Relaxed surfaces of Cs2ZnBe2Te4 (Ibam)

Miller indices refer to the conventional cell with roughly a = 6.1 Å, b = 12.3 Å, c = 15.2 Å. A slab's termination, or an adsorbate's site, needn't be the most stable one. Unless it was free, the lattice is the bulk crystal's, which may come from another functional.

A (132) slab (16 Be, 16 Cs, 32 Te and 8 Zn atoms), relaxed in r2SCAN+rVV10:
72
Lattice="10.2164 0 0 -2.7798 17.8726 0 0 0 29.054" pbc="T T F"
Te 1.521 10.7 8.224
Cs 2.095 14.597 8.531
Te 4.221 7.686 8.565
Te 6.19 0.381 9.245
Be 2.409 8.9 9.433
Cs 5.133 11.36 9.47
Te 5.85 15.087 9.648
Be 5.545 17.437 9.673
Te 7.203 4.51 9.806
Cs 8.072 8.335 9.799
Zn 5.022 5.9 10.13
Te 9.811 1.322 10.304
Zn -2.072 14.413 10.408
Be 7.389 2.074 10.51
Be 0.958 11.088 10.513
Cs 0.581 4.923 10.986
Te -1.394 11.957 11.004
Te -0.133 15.755 11.387
Cs 3.388 1.598 11.457
Te 1.255 8.751 11.549
Te 2.416 12.604 11.914
Be 6.72 4.504 12.256
Be 0.165 13.459 12.394
Te 4.277 5.297 12.524
Cs 3.46 16.285 12.616
Zn 9.424 1.32 12.927
Te 5.401 9.4 12.912
Te 6.914 2.179 13.016
Zn 2.892 10.258 13.065
Te 7.998 6.315 13.375
Cs 5.988 13.19 13.365
Be 5.601 7.062 13.667
Be -0.899 15.991 13.734
Te 7.046 16.841 14.129
Cs -1.212 9.916 14.22
Te 0.909 2.815 14.336
Te -0.633 13.69 14.718
Cs 1.488 6.589 14.834
Te 0.667 17.537 14.925
Be 1.175 0.514 15.32
Be 4.892 9.444 15.387
Cs 4.504 3.315 15.689
Te 2.495 10.19 15.679
Zn 7.601 6.248 15.989
Te 3.578 14.326 16.038
Te 5.092 7.105 16.142
Zn 1.068 15.185 16.127
Cs 7.032 0.221 16.438
Te 6.215 11.209 16.53
Be 0.111 3.046 16.66
Be 3.772 12.001 16.798
Te 8.077 3.902 17.14
Te -0.979 7.754 17.505
Cs 7.104 14.908 17.597
Te 0.409 0.75 17.667
Te 1.67 4.548 18.05
Cs -0.305 11.583 18.068
Be -0.683 5.417 18.541
Be 3.103 14.432 18.544
Zn 2.348 2.092 18.646
Te 0.682 15.183 18.75
Zn 5.47 10.606 18.924
Te 3.289 11.995 19.248
Cs 2.421 8.17 19.255
Te 4.642 1.419 19.406
Be 2.168 16.941 19.381
Cs 5.359 5.145 19.584
Be 8.083 7.605 19.621
Te 4.302 16.124 19.809
Cs 8.398 1.908 20.523
Te 6.272 8.82 20.489
Te 8.971 5.805 20.83

A (123) slab (16 Be, 16 Cs, 32 Te and 8 Zn atoms), relaxed in r2SCAN+rVV10:
72
Lattice="10.2164 0 0 -3.9103 16.9526 0 0 0 28.0279" pbc="T T F"
Zn 2.919 0.684 8.84
Be -0.098 13.308 8.8
Te 2.214 13.765 8.754
Te 1.073 2.382 8.871
Be 1.894 4.605 8.872
Te 4.154 5.375 8.911
Te 5.441 0.826 9.03
Cs 7.724 3.83 8.978
Te 0.404 6.394 9.096
Te 3.411 9.413 9.123
Te -0.79 11.103 9.09
Cs 5.788 12.317 9.113
Cs 6.944 8.026 9.152
Cs 4.972 16.393 9.162
Te -1.588 15.115 9.273
Be 2.609 7.178 9.808
Zn 1.735 11.317 9.859
Be 1.022 15.527 9.964
Be 5.572 1.14 11.491
Zn 4.628 5.272 11.524
Be 3.733 9.414 11.593
Te 7.948 1.609 12.148
Cs -0.529 8.596 12.176
Te 6.016 10.193 12.229
Te 7.148 5.633 12.308
Te 2.999 7.184 12.35
Cs 0.513 4.271 12.395
Te 5.238 14.241 12.41
Te 1.066 15.812 12.397
Cs 1.37 0.253 12.461
Te 2.221 11.246 12.492
Cs -1.421 12.822 12.506
Te 4.239 2.869 12.618
Be 4.475 11.991 13.102
Zn 3.578 16.161 13.196
Be 6.615 3.366 13.273
Be 7.344 5.926 14.755
Zn 6.47 10.083 14.832
Be 5.574 14.254 14.926
Te -0.497 6.422 15.41
Cs 1.253 13.422 15.522
Te -2.388 14.998 15.536
Cs 3.23 5.021 15.633
Cs 2.372 9.039 15.567
Te -1.234 10.432 15.631
Te 4.81 12.003 15.618
Te 0.744 2.108 15.678
Te 6.811 3.659 15.72
Te 4.033 16.051 15.799
Cs 4.272 0.696 15.852
Te 6.011 7.682 15.88
Be 6.316 16.83 16.435
Zn -0.885 4.02 16.504
Be -1.83 8.152 16.537
Be -1.19 10.717 18.064
Be 1.134 2.114 18.22
Zn -1.903 14.928 18.169
Te 1.42 11.129 18.755
Cs 7.015 1.266 18.876
Te 3.338 2.898 18.932
Cs 5.077 9.852 18.866
Cs 4.261 13.927 18.914
Te 0.622 15.142 18.938
Te -3.579 16.832 18.905
Cs 6.235 5.462 19.049
Te -1.699 8.466 18.998
Te -0.412 3.916 19.117
Be 1.848 4.686 19.156
Te 2.669 6.909 19.157
Zn 0.823 8.608 19.188
Be -0.069 12.936 19.228
Te -2.381 12.48 19.274

A (112) slab (12 Be, 12 Cs, 24 Te and 6 Zn atoms), relaxed in r2SCAN+rVV10:
54
Lattice="10.2164 0 0 4.489 12.5891 0 0 0 29.6511" pbc="T T F"
Te 5.169 4.457 8.528
Cs 11.617 5.409 8.705
Zn 5.516 6.997 8.789
Te 8.108 7.129 9.042
Te 3.692 8.65 9.248
Be 7.139 5.037 9.657
Cs 10.402 10.017 9.748
Be 4.528 10.784 9.834
Te 6.798 11.492 10.091
Te 13.273 12.473 10.523
Cs 5.115 1.456 10.9
Be 0.768 0.392 11.437
Te 1.598 2.737 11.378
Be 8.278 6.751 11.498
Te 7.673 4.27 11.828
Cs 4.024 5.625 12.154
Te 10.642 7.019 12.214
Zn 10.237 4.436 12.636
Zn 7.294 10.708 12.584
Te 6.914 8.102 13.019
Cs 13.406 9.517 13.145
Te 9.81 10.851 13.438
Be 1.922 2.094 13.781
Be 9.3 8.409 13.778
Te 5.661 12.338 13.885
Cs 7.844 1.101 14.091
Te 4.209 2.668 14.53
Te 10.604 3.623 15.121
Cs 6.969 5.191 15.56
Te 3.425 6.543 15.766
Be 2.675 4.198 15.87
Be 10.002 10.471 15.873
Te 9.492 8.03 16.213
Cs 5.897 9.364 16.506
Te 12.388 10.779 16.632
Zn 4.576 1.856 17.015
Zn 12.008 8.172 17.068
Te 8.66 11.862 17.437
Cs 0.573 0.667 17.497
Te 7.14 2.022 17.823
Be 3.829 5.9 18.214
Be 11.024 12.13 18.153
Te 2.999 3.555 18.273
Cs 9.699 4.836 18.751
Te 6.029 6.407 19.128
Te 12.505 7.388 19.56
Be 4.558 8.097 19.817
Cs 8.9 8.864 19.903
Be 7.674 1.255 19.994
Te 5.394 10.231 20.403
Te 11.194 11.752 20.609
Cs 3.196 0.883 20.946
Zn 13.786 11.883 20.862
Te 9.644 1.834 21.123

A (001) slab (8 Be, 8 Cs, 16 Te and 4 Zn atoms), relaxed in r2SCAN+rVV10:
36
Lattice="6.0935 0 0 0 12.4161 0 0 0 31.4204" pbc="T T F"
Cs 1.378 1.338 8.611
Cs 1.669 7.546 8.611
Te 4.441 1.763 10.518
Te 1.402 4.459 10.515
Te 4.7 7.971 10.518
Te 1.644 10.667 10.515
Be 6.056 2.979 11.941
Be 3.024 3.272 11.931
Zn 6.058 6.192 11.928
Be 3.084 9.187 11.941
Be 0.023 9.48 11.931
Zn 3.083 12.4 11.928
Te 1.586 1.714 13.323
Te 1.461 7.922 13.323
Te 4.625 4.495 13.36
Te 4.515 10.703 13.36
Cs 4.621 1.457 15.709
Cs 1.574 4.751 15.711
Cs 4.519 7.665 15.709
Cs 1.473 10.959 15.711
Te 1.578 1.713 18.06
Te 4.633 4.494 18.097
Te 1.469 7.921 18.06
Te 4.507 10.702 18.097
Zn 3.011 0.016 19.493
Be 6.071 2.936 19.49
Be 3.009 3.229 19.479
Zn 0.036 6.224 19.493
Be 3.07 9.144 19.49
Be 0.037 9.437 19.479
Te 4.449 1.749 20.906
Te 1.394 4.445 20.903
Te 4.691 7.957 20.906
Te 1.653 10.653 20.903
Cs 4.425 4.87 22.81
Cs 4.716 11.078 22.81

A (121) slab (12 Be, 12 Cs, 24 Te and 6 Zn atoms), relaxed in r2SCAN+rVV10:
54
Lattice="10.2164 0 0 -0.9626 13.3308 0 0 0 27.9539" pbc="T T F"
Te 6.132 2.297 8.09
Te 0.254 9.053 8.261
Te 3.322 5.187 8.372
Te 8.063 12.346 8.526
Cs -0.129 2.762 9.209
Be 4.286 3.232 9.195
Be 8.622 10.124 9.155
Zn 6.854 0.254 9.312
Cs 3.888 8.753 9.485
Cs 7.074 5.744 9.589
Cs 1.503 12.377 9.769
Be 2.772 5.076 10.706
Zn 0.037 8.401 10.766
Be 7.487 11.692 10.959
Te 7.632 9.217 11.119
Te 3.133 2.57 11.208
Te 0.485 5.84 11.425
Te 5.085 12.336 11.388
Te 4.293 6.274 12.376
Te 8.831 13.123 12.423
Te 7.251 2.919 12.644
Te 1.664 9.485 12.583
Be 7.401 0.474 12.911
Zn 4.757 3.743 13.003
Be 2.025 7.024 13.031
Cs 7.951 6.539 13.908
Cs 2.304 13.068 13.933
Cs 0.644 3.119 14.021
Cs 5.213 9.648 14.046
Be 0.923 9.163 14.923
Be 6.725 2.382 15.043
Zn 8.407 12.444 14.951
Te 5.914 13.268 15.31
Te 1.284 6.702 15.371
Te 4.333 3.064 15.531
Te 8.871 9.913 15.578
Te 2.462 10.347 16.529
Te 8.079 3.851 16.566
Te 0.777 0.286 16.746
Te 5.532 6.97 16.835
Be 5.677 4.495 16.995
Zn 2.91 7.786 17.187
Be 0.175 11.111 17.248
Cs 1.445 3.81 18.185
Cs 6.091 10.443 18.365
Cs 9.276 7.434 18.469
Zn 7.272 2.602 18.641
Cs 4.04 0.094 18.745
Be 4.542 6.063 18.799
Be 8.878 12.955 18.759
Te 5.101 3.841 19.428
Te -0.374 11 19.582
Te 2.694 7.134 19.693
Te 7.995 0.559 19.864

A (110) slab (8 Be, 8 Cs, 16 Te and 4 Zn atoms), relaxed in r2SCAN+rVV10:
36
Lattice="10.2164 0 0 -0.8546 10.1806 0 0 0 25.983" pbc="T T F"
Te 4.991 1.707 8.106
Te 1.283 5.117 8.106
Cs 8.269 8.992 8.052
Be 9.629 4.477 9.298
Cs 4.966 5.4 9.26
Be 3.656 9.97 9.298
Te 9.071 2.216 9.749
Te 1.449 9.225 9.749
Zn 6.492 1.587 10.212
Zn 1.039 6.602 10.212
Te 8.602 6.058 10.768
Te 5.317 9.079 10.768
Cs 2.438 2.651 10.919
Be 8.44 3.715 11.699
Be 2.996 8.722 11.699
Te 6.1 3.119 12.34
Te 2.598 6.34 12.34
Cs 8.911 9.69 12.356
Te 9.843 3.11 13.643
Cs 6.179 6.719 13.627
Te 2.275 10.069 13.643
Be 7.503 2.513 14.284
Be 1.877 7.687 14.284
Cs 3.29 3.577 15.065
Te 7.342 0.171 15.215
Te -0.444 7.33 15.215
Zn 9.452 4.641 15.771
Zn 3.834 9.807 15.771
Te 6.873 4.013 16.234
Te 3.424 7.184 16.234
Cs 0.762 0.828 16.724
Be 6.315 1.751 16.685
Be 1.217 6.439 16.685
Te 4.444 1.112 17.877
Te 0.736 4.521 17.877
Cs 6.821 7.417 17.931

A (101) slab (8 Be, 8 Cs, 16 Te and 4 Zn atoms), relaxed in r2SCAN+rVV10:
36
Lattice="10.2164 0 0 -2.6718 9.8609 0 0 0 28.5813" pbc="T T F"
Te 2.735 0.319 8.226
Te -0.518 5.874 9.236
Cs 3.048 7.159 9.526
Cs -0.269 2.161 9.722
Zn -0.796 8.401 9.896
Be 3.36 1.031 10.324
Be 7.787 6.07 10.52
Te 6.818 8.221 10.824
Te 3.164 3.302 11.032
Te 7.238 4.401 12.126
Te 0.817 9.264 12.054
Cs 7.055 0.588 12.794
Be 2.809 1.623 12.933
Cs 0.644 5.51 12.88
Be 6.655 6.82 12.881
Zn 4.709 4.212 12.999
Te 0.48 1.799 13.74
Te 4.296 6.72 13.686
Te 4.284 2.372 14.841
Te 8.014 7.312 14.895
Be 1.955 2.548 15.648
Zn -2.615 9.82 15.582
Be 5.654 7.212 15.7
Cs 1.449 8.522 15.702
Cs 7.927 3.583 15.787
Te 1.276 4.768 16.527
Te 5.072 9.631 16.456
Te 1.601 0.869 17.55
Te 5.492 5.811 17.757
Be 4.523 7.962 18.061
Be 1.405 3.141 18.257
Zn 2.889 5.63 18.685
Cs 5.034 2.01 18.86
Cs -0.955 6.873 19.055
Te 2.611 8.158 19.346
Te 2.03 3.852 20.355

A (112) slab (12 Be, 12 Cs, 24 Te and 6 Zn atoms), relaxed in r2SCAN+rVV10:
54
Lattice="10.2164 0 0 4.489 12.5891 0 0 0 30.2081" pbc="T T F"
Te 4.686 7.643 8.254
Cs 7.671 9.936 8.895
Te 4.259 11.562 9.445
Te 5.808 0.433 9.831
Be 4.022 9.227 9.797
Cs 2.217 1.747 10.15
Be 6.461 2.671 10.092
Te 8.772 3.208 10.192
Zn 5.522 6.897 10.57
Zn 8.297 0.609 10.723
Cs 11.603 5.79 11.001
Te 5.046 4.288 11.114
Te 8.015 7.063 11.478
Be 7.523 4.622 11.789
Be 4.561 10.922 11.875
Te 3.841 8.539 12.079
Cs 10.447 10.004 12.305
Te 6.848 11.465 12.621
Te 13.274 12.426 13.211
Cs 5.151 1.333 13.573
Te 1.598 2.753 13.818
Be 8.197 6.731 13.928
Be 0.846 0.404 13.961
Te 7.666 4.277 14.227
Cs 4.078 5.59 14.543
Te 10.593 7.002 14.674
Zn 10.177 4.415 15.082
Zn 7.309 10.69 15.126
Te 6.892 8.103 15.534
Cs 13.407 9.514 15.665
Te 9.819 10.827 15.981
Be 1.934 2.112 16.247
Be 9.289 8.374 16.28
Te 5.671 12.352 16.39
Cs 7.845 1.183 16.635
Te 4.211 2.678 16.997
Te 10.637 3.64 17.587
Cs 7.038 5.101 17.903
Te 3.428 6.566 18.129
Be 2.708 4.182 18.333
Be 9.962 10.483 18.419
Te 9.47 8.042 18.73
Te 12.439 10.817 19.094
Cs 5.882 9.315 19.207
Zn 4.7 1.907 19.486
Zn 11.963 8.208 19.638
Te 8.714 11.897 20.016
Cs 0.563 0.769 20.058
Be 11.024 12.433 20.116
Te 7.189 2.083 20.377
Be 3.247 5.877 20.411
Te 3.01 3.543 20.763
Cs 9.815 5.169 21.313
Te 12.799 7.462 21.954

A (121) slab (12 Be, 12 Cs, 24 Te and 6 Zn atoms), relaxed in r2SCAN+rVV10:
54
Lattice="10.2164 0 0 -0.9626 13.3308 0 0 0 28.9603" pbc="T T F"
Cs -0.033 11.781 8.341
Cs 3.527 8.14 8.417
Te 9.613 5.233 9.088
Te 7.187 8.476 9.506
Te 3.762 11.947 9.5
Be 4.377 0.928 9.743
Te 2.177 1.844 9.756
Zn 1.635 4.431 9.837
Be 9.279 7.441 9.788
Te 6.08 2.243 10.686
Te 0.535 8.983 10.902
Te 3.604 5.463 11.086
Te 8.007 12.198 11.206
Be 8.271 9.739 11.255
Zn 5.452 12.971 11.296
Be 3.869 2.98 11.44
Cs 9.563 2.416 12.268
Cs 7.144 5.652 12.251
Cs 4.305 9.107 12.275
Cs 1.396 12.34 12.542
Be 2.751 5.144 13.392
Zn 0.085 8.396 13.499
Be 7.536 11.644 13.581
Te 3.002 2.655 13.727
Te 7.798 9.184 13.698
Te 5.145 12.391 13.885
Te 0.462 5.82 13.98
Te 4.303 6.321 14.98
Te 8.874 13.08 15.075
Te 1.763 9.485 15.234
Te 7.183 2.956 15.262
Be 7.445 0.496 15.379
Zn 4.68 3.744 15.461
Be 2.014 6.996 15.568
Cs 2.406 13.131 16.418
Cs 0.46 3.033 16.686
Cs 7.837 6.489 16.709
Cs 5.418 9.725 16.692
Be 0.896 9.16 17.52
Be 6.71 2.401 17.705
Zn 8.567 12.5 17.665
Te 6.011 13.273 17.754
Te 1.161 6.677 17.874
Te 4.23 3.157 18.058
Te 8.902 9.898 18.274
Zn 3.13 7.709 19.123
Be 5.703 4.699 19.173
Te 2.588 10.296 19.204
Be 0.388 11.212 19.217
Te 1.003 0.194 19.461
Te 7.795 3.665 19.454
Te 5.368 6.908 19.873
Cs 1.238 4 20.543
Cs 4.798 0.36 20.619

A (114) slab (16 Be, 16 Cs, 32 Te and 8 Zn atoms), relaxed in r2SCAN+rVV10:
72
Lattice="13.3655 0 0 -1.5999 13.7379 0 0 0 28.7746" pbc="T T F"
Te 5.936 10.822 8.18
Cs 11.176 2.936 8.737
Zn 3.536 11.493 8.798
Te 7.892 1.581 8.976
Te 2.338 9.169 9.053
Be 4.705 9.16 9.327
Cs 11.977 7.647 9.466
Te 2.458 13.647 9.529
Be 5.599 1.693 9.561
Te 8.849 5.576 9.764
Cs -0.568 11.551 10.235
Te 9.276 10.07 10.269
Be 7.473 3.585 10.443
Te 5.036 3.795 10.42
Be 6.831 10.519 10.425
Cs 1.595 2.229 11.079
Te 11.672 0.199 11.219
Zn 9.041 0.8 11.232
Zn 8.341 7.776 11.155
Te 5.73 8.352 11.326
Cs 2.498 6.432 11.765
Te 12.302 4.873 11.969
Be 9.77 4.973 11.993
Be 9.021 11.78 11.998
Te 6.547 12.238 12.17
Cs 2.965 10.785 12.598
Te 8.544 2.961 12.708
Te -0.264 8.793 12.969
Cs 5.245 1.021 13.223
Be 11.743 6.818 13.537
Te 9.302 6.945 13.52
Be 10.947 13.655 13.513
Te 0.075 13.203 13.614
Cs 5.817 5.374 13.852
Zn -0.067 4.069 14.32
Te 9.878 11.503 14.31
Te 2.495 3.452 14.465
Zn -0.925 10.885 14.455
Cs 6.556 9.581 14.923
Te 12.298 1.752 15.16
Be 0.63 8.137 15.238
Be 1.426 1.3 15.262
Te 3.071 8.009 15.255
Cs 8.728 0.196 15.551
Te 12.637 6.162 15.806
Te 3.829 11.994 16.066
Cs 9.408 4.17 16.177
Te 5.826 2.717 16.605
Be 3.352 3.175 16.777
Be 2.603 9.982 16.782
Te 0.071 10.082 16.806
Cs 9.875 8.523 17.01
Te 6.643 6.603 17.448
Zn 4.932 0.417 17.543
Te 2.301 1.018 17.556
Zn 4.032 7.179 17.62
Cs 10.778 12.726 17.695
Be 5.542 4.436 18.35
Be 4.9 11.37 18.331
Te 7.337 11.16 18.354
Cs 12.941 3.404 18.539
Te 3.097 4.885 18.506
Te 3.525 9.379 19.011
Te 9.915 1.308 19.245
Be 6.774 13.262 19.213
Cs 0.396 7.308 19.309
Be 7.668 5.795 19.448
Te 10.035 5.786 19.722
Te 4.481 13.373 19.799
Zn 8.837 3.462 19.976
Cs 1.197 12.018 20.038
Te 6.437 4.133 20.594

A (130) slab (12 Be, 12 Cs, 24 Te and 6 Zn atoms), relaxed in r2SCAN+rVV10 with the first 24 atoms held:
54
Lattice="13.3655 0 0 4.9029 12.4337 0 0 0 29.4693" pbc="T T F"
Te 4.39 0.144 12.497
Te 1.745 4.031 12.497
Cs 12.434 8.463 12.643
Cs 15.768 10.732 13.402
Te 8.19 2.73 13.549
Te 5.544 6.617 13.549
Be 10.674 2.716 13.996
Be 6.443 8.933 13.996
Te 11.553 5.019 14.116
Te 8.907 8.906 14.116
Cs 1.123 0.764 14.432
Zn 14.133 5.071 14.735
Zn 9.902 11.288 14.735
Cs 4.644 3.161 15.037
Te 15.128 7.453 15.353
Te 12.482 11.34 15.353
Be 8.459 1.209 15.473
Be 4.227 7.426 15.473
Te 10.943 1.195 15.92
Te 5.126 9.742 15.92
Cs 8.267 5.627 16.067
Cs 11.601 7.896 16.826
Te 14.742 3.781 16.973
Te 8.925 12.328 16.973
Cs 12.658 8.615 8.33
Cs 16.517 11.241 9.39
Te 12.495 5.342 9.958
Te 9.553 9.664 9.958
Cs 1.87 1.273 10.072
Te 15.78 7.728 10.345
Te 12.977 11.845 10.345
Be 14.595 5.744 10.922
Be 10.698 11.47 10.922
Cs 8.894 6.053 11.515
Zn 9.123 1.296 11.688
Zn 4.553 8.012 11.688
Te 11.713 1.716 11.795
Te 5.893 10.267 11.795
Be 12.603 4.095 12.055
Be 8.433 10.222 12.055
Te 7.393 2.19 17.511
Te 4.749 6.074 17.511
Be 15.606 6.094 17.477
Be 11.394 12.283 17.477
Zn 9.915 2.685 17.769
Zn 6.135 8.239 17.769
Cs 15.124 10.293 18.11
Be 13.259 4.924 18.467
Be 9.444 10.528 18.467
Te 10.972 4.627 18.927
Te 8.329 8.51 18.927
Te 14.358 6.766 19.417
Te 11.561 10.875 19.417
Cs 11.147 7.587 21.251

A (130) slab (12 Be, 12 Cs, 24 Te and 6 Zn atoms), relaxed in r2SCAN+rVV10 with the first 18 atoms held:
54
Lattice="13.3655 0 0 4.9029 12.4337 0 0 0 25.892" pbc="T T F"
Cs 15.768 10.732 11.614
Te 8.19 2.73 11.76
Te 5.544 6.617 11.76
Be 10.674 2.716 12.208
Be 6.443 8.933 12.208
Te 11.553 5.019 12.328
Te 8.907 8.906 12.328
Cs 1.123 0.764 12.643
Zn 14.133 5.071 12.946
Zn 9.902 11.288 12.946
Cs 4.644 3.161 13.249
Te 15.128 7.453 13.564
Te 12.482 11.34 13.564
Be 8.459 1.209 13.684
Be 4.227 7.426 13.684
Te 10.943 1.195 14.132
Te 5.126 9.742 14.132
Cs 8.267 5.627 14.278
Cs 1.35 0.919 8.089
Te 12.579 5.29 8.181
Te 9.535 9.762 8.181
Te 15.888 7.588 8.426
Te 12.888 11.997 8.426
Be 14.679 5.696 9.108
Be 10.684 11.567 9.108
Cs 5.311 3.615 9.172
Cs 9.151 6.228 9.56
Zn 9.103 1.263 9.848
Zn 4.514 8.005 9.848
Te 11.669 1.696 10.149
Te 5.858 10.234 10.149
Be 12.602 4.046 10.212
Be 8.387 10.239 10.212
Cs 12.52 8.521 10.427
Te 4.335 0.213 10.717
Te 1.788 3.955 10.717
Te 14.797 3.713 15.175
Te 8.882 12.404 15.175
Cs 11.515 7.838 15.465
Te 7.463 2.229 15.743
Te 4.812 6.125 15.743
Be 15.648 6.12 15.68
Be 11.434 12.312 15.68
Zn 10.029 2.662 16.044
Zn 6.156 8.354 16.044
Cs 14.884 10.13 16.332
Cs 0.456 0.31 16.72
Be 13.352 4.792 16.784
Be 9.356 10.663 16.784
Te 11.148 4.362 17.466
Te 8.147 8.771 17.466
Te 14.5 6.597 17.711
Te 11.456 11.069 17.711
Cs 4.417 3.007 17.803
